Relaxed structures: Hf(0001) on Ta2C(01−12) (anti-CdI2 structure)

The metal film is strained to fit the substrate, and the learned potential PET-MAD placed it. DFT then relaxed the substrate's upper half and the film's two nearest planes, with the rest of the film rigid.

The strained film alone (52 Hf atoms), relaxed in r2SCAN+rVV10:
52
Lattice="3.1028 7.2948 0 -12.4113 7.2948 0 0 0 28.4977" pbc="T T F"
Hf -5.079 3.018 15.432
Hf 0.402 4.706 15.437
Hf -6.276 5.828 15.444
Hf -9.591 6.389 15.44
Hf -0.803 7.511 15.444
Hf -4.102 8.062 15.445
Hf -7.418 8.624 15.442
Hf -5.282 10.874 15.445
Hf -1.711 2.439 15.466
Hf -2.891 5.246 15.456
Hf 2.599 6.925 15.468
Hf -10.813 9.194 15.453
Hf -8.633 11.424 15.468
Hf -0.155 1.498 17.808
Hf -3.516 2.076 17.79
Hf -1.345 4.308 17.807
Hf -4.7 4.872 17.783
Hf -8.037 5.444 17.797
Hf 0.784 6.567 17.782
Hf -2.555 7.114 17.803
Hf -5.872 7.676 17.798
Hf -9.214 8.258 17.78
Hf -3.732 9.926 17.798
Hf -7.058 10.48 17.794
Hf -10.43 11.063 17.791
Hf -8.246 13.29 17.805
Hf -1.744 2.368 20.398
Hf 0.404 4.612 20.398
Hf -2.938 5.173 20.398
Hf -6.279 5.734 20.398
Hf -9.621 6.295 20.398
Hf 2.552 6.857 20.398
Hf -0.79 7.418 20.398
Hf -4.131 7.979 20.398
Hf -7.473 8.54 20.398
Hf -10.814 9.101 20.398
Hf -1.983 10.223 20.398
Hf -5.325 10.784 20.398
Hf -8.666 11.346 20.398
Hf -0.233 1.245 22.912
Hf -1.426 4.051 22.912
Hf -4.768 4.612 22.912
Hf -8.109 5.173 22.912
Hf 0.722 6.296 22.912
Hf -2.619 6.857 22.912
Hf -5.961 7.418 22.912
Hf -9.303 7.979 22.912
Hf -0.471 9.101 22.912
Hf -3.813 9.662 22.912
Hf -7.154 10.223 22.912
Hf -10.496 10.785 22.912
Hf -8.348 13.029 22.912

The substrate's slab alone (25 C and 50 Ta atoms), relaxed in r2SCAN+rVV10:
75
Lattice="3.1028 7.2948 0 -12.4113 7.2948 0 0 0 28.4977" pbc="T T F"
Ta -7.756 5.422 5.5
Ta -4.653 5.422 5.5
Ta -1.55 5.422 5.5
Ta 1.553 5.422 5.5
Ta -7.756 12.717 5.5
C -6.204 3.929 5.597
C -3.102 3.929 5.597
C 0.001 3.929 5.597
C -9.307 11.224 5.597
C -6.204 11.224 5.597
Ta -1.55 2.494 6.101
Ta -10.858 9.789 6.101
Ta -7.756 9.789 6.101
Ta -4.653 9.789 6.101
Ta -1.55 9.789 6.101
Ta 0.001 0.162 7.158
Ta -9.308 7.457 7.158
Ta -6.205 7.457 7.158
Ta -3.102 7.457 7.158
Ta 0.001 7.457 7.158
C -7.756 5.945 7.527
C -4.653 5.945 7.527
C -1.551 5.945 7.527
C 1.552 5.945 7.527
C -7.756 13.24 7.527
Ta -6.205 4.449 7.847
Ta -3.102 4.449 7.847
Ta 0.001 4.449 7.847
Ta -9.308 11.744 7.847
Ta -6.205 11.744 7.847
Ta -1.551 2.131 8.99
Ta -10.86 9.426 8.99
Ta -7.757 9.426 8.99
Ta -4.654 9.426 8.99
Ta -1.551 9.426 8.99
C 0 0.624 9.308
C -9.308 7.919 9.308
C -6.206 7.919 9.308
C -3.103 7.919 9.308
C 0 7.919 9.308
Ta -10.86 6.418 9.62
Ta -7.757 6.418 9.62
Ta -4.654 6.418 9.62
Ta -1.551 6.418 9.62
Ta 1.551 6.418 9.62
Ta -6.209 4.1 10.766
Ta -3.107 4.1 10.766
Ta -0.004 4.1 10.766
Ta -9.312 11.395 10.766
Ta -6.209 11.395 10.766
C -1.554 2.602 11.085
C -10.862 9.897 11.085
C -7.759 9.897 11.085
C -4.657 9.897 11.085
C -1.554 9.897 11.085
Ta -0.001 1.089 11.457
Ta -9.309 8.384 11.457
Ta -6.207 8.384 11.457
Ta -3.104 8.384 11.457
Ta -0.001 8.384 11.457
Ta -7.761 6.053 12.512
Ta -4.658 6.053 12.512
Ta -1.556 6.053 12.512
Ta 1.547 6.053 12.512
Ta -7.761 13.348 12.512
C -6.21 4.618 13.013
C -3.107 4.618 13.013
C -0.004 4.618 13.013
C -9.312 11.913 13.013
C -6.21 11.913 13.013
Ta -4.658 3.125 13.11
Ta -1.555 3.125 13.11
Ta -10.863 10.42 13.11
Ta -7.761 10.42 13.11
Ta -4.658 10.42 13.11

The strained film alone (52 Hf atoms), relaxed in r2SCAN+rVV10:
52
Lattice="3.1028 7.2948 0 -12.4113 7.2948 0 0 0 28.4977" pbc="T T F"
Hf -1.121 2.876 15.469
Hf -4.463 3.437 15.469
Hf 1.027 5.121 15.469
Hf -2.315 5.682 15.469
Hf -5.656 6.243 15.469
Hf -8.998 6.804 15.469
Hf -12.339 7.365 15.469
Hf -0.167 7.926 15.469
Hf -3.508 8.488 15.469
Hf -6.85 9.049 15.469
Hf -10.191 9.61 15.469
Hf -4.702 11.293 15.469
Hf -8.043 11.854 15.469
Hf 0.447 1.93 17.816
Hf -2.894 2.491 17.816
Hf -0.746 4.735 17.816
Hf -4.087 5.296 17.816
Hf -7.429 5.858 17.816
Hf -10.77 6.419 17.816
Hf 1.402 6.98 17.816
Hf -1.939 7.541 17.816
Hf -5.281 8.102 17.816
Hf -8.622 8.663 17.816
Hf -3.133 10.347 17.816
Hf -6.474 10.908 17.816
Hf -9.816 11.469 17.816
Hf -1.136 2.797 20.424
Hf -4.478 3.358 20.424
Hf 1.012 5.041 20.424
Hf -2.33 5.602 20.424
Hf -5.671 6.163 20.424
Hf -9.013 6.724 20.424
Hf -12.354 7.286 20.424
Hf -0.182 7.847 20.424
Hf -3.523 8.408 20.424
Hf -6.865 8.969 20.424
Hf -10.206 9.53 20.424
Hf -4.717 11.214 20.424
Hf -8.058 11.775 20.424
Hf 0.375 1.674 22.938
Hf -2.966 2.235 22.938
Hf -0.818 4.48 22.938
Hf -4.16 5.041 22.938
Hf -7.501 5.602 22.938
Hf 1.33 6.725 22.938
Hf -2.012 7.286 22.938
Hf -5.353 7.847 22.938
Hf -8.695 8.408 22.938
Hf -3.205 10.091 22.938
Hf -6.546 10.653 22.938
Hf -9.888 11.214 22.938
Hf -7.74 13.458 22.938
